Relaxed structures: Sc2AuGa3

Shear strain was applied to Sc2AuGa3 between [0001] and [11-20]. The strain is the decrease of the right angle between them, in hundredths of a radian. Only the atoms relaxed in the strained cells.

Sc2AuGa3 (P3m1), +1.8% shear strain between [0001] and [11-20], relaxed in r2SCAN (VASP):
6
Lattice="0.0198 2.1629 -3.7463 0.0198 2.1629 3.7463 6.7762 0.0601 0" pbc="T T T"
Ga 1.914 2.179 -1.249
Ga 4.681 2.199 -1.249
Sc 0.02 0.007 0
Sc 3.312 4.351 0
Au 1.333 2.177 1.249
Ga 5.362 2.21 1.249

Sc2AuGa3 (P3m1), +1.8% shear strain between [0001] and [11-20], relaxed in PBEsol (GPAW):
6
Lattice="0.0194 2.163 -3.7464 0.0194 2.163 3.7464 6.6567 0.0601 0" pbc="T T T"
Ga 1.858 2.179 -1.249
Ga 4.616 2.201 -1.249
Sc 0.012 0.006 0
Sc 3.262 4.352 0
Au 1.325 2.177 1.249
Ga 5.256 2.21 1.249

Sc2AuGa3 (P3m1), +3.6% shear strain between [0001] and [11-20], relaxed in r2SCAN (VASP):
6
Lattice="0.0395 2.1629 -3.7463 0.0395 2.1629 3.7463 6.7762 0.1201 0" pbc="T T T"
Ga 1.933 2.196 -1.249
Ga 4.701 2.235 -1.249
Sc 0.021 0.014 -0.001
Sc 3.351 4.376 0
Au 1.353 2.191 1.249
Ga 5.381 2.258 1.249

Sc2AuGa3 (P3m1), +3.6% shear strain between [0001] and [11-20], relaxed in PBEsol (GPAW):
6
Lattice="0.0388 2.163 -3.7464 0.0388 2.163 3.7464 6.6567 0.1201 0" pbc="T T T"
Ga 1.877 2.194 -1.249
Ga 4.636 2.239 -1.249
Sc 0.013 0.012 -0.001
Sc 3.301 4.378 0.001
Au 1.344 2.191 1.249
Ga 5.275 2.256 1.249

Sc2AuGa3 (P3m1), +5.4% shear strain between [0001] and [11-20], relaxed in r2SCAN (VASP):
6
Lattice="0.0593 2.1629 -3.7463 0.0593 2.1629 3.7463 6.7762 0.1802 0" pbc="T T T"
Ga 1.953 2.212 -1.249
Ga 4.721 2.272 -1.249
Sc 0.022 0.021 -0.002
Sc 3.39 4.4 0.001
Au 1.373 2.205 1.249
Ga 5.4 2.306 1.25

Sc2AuGa3 (P3m1), +5.4% shear strain between [0001] and [11-20], relaxed in PBEsol (GPAW):
6
Lattice="0.0583 2.163 -3.7464 0.0583 2.163 3.7464 6.6567 0.1802 0" pbc="T T T"
Ga 1.896 2.209 -1.249
Ga 4.656 2.278 -1.249
Sc 0.014 0.018 -0.001
Sc 3.339 4.403 0.001
Au 1.364 2.205 1.249
Ga 5.293 2.303 1.25
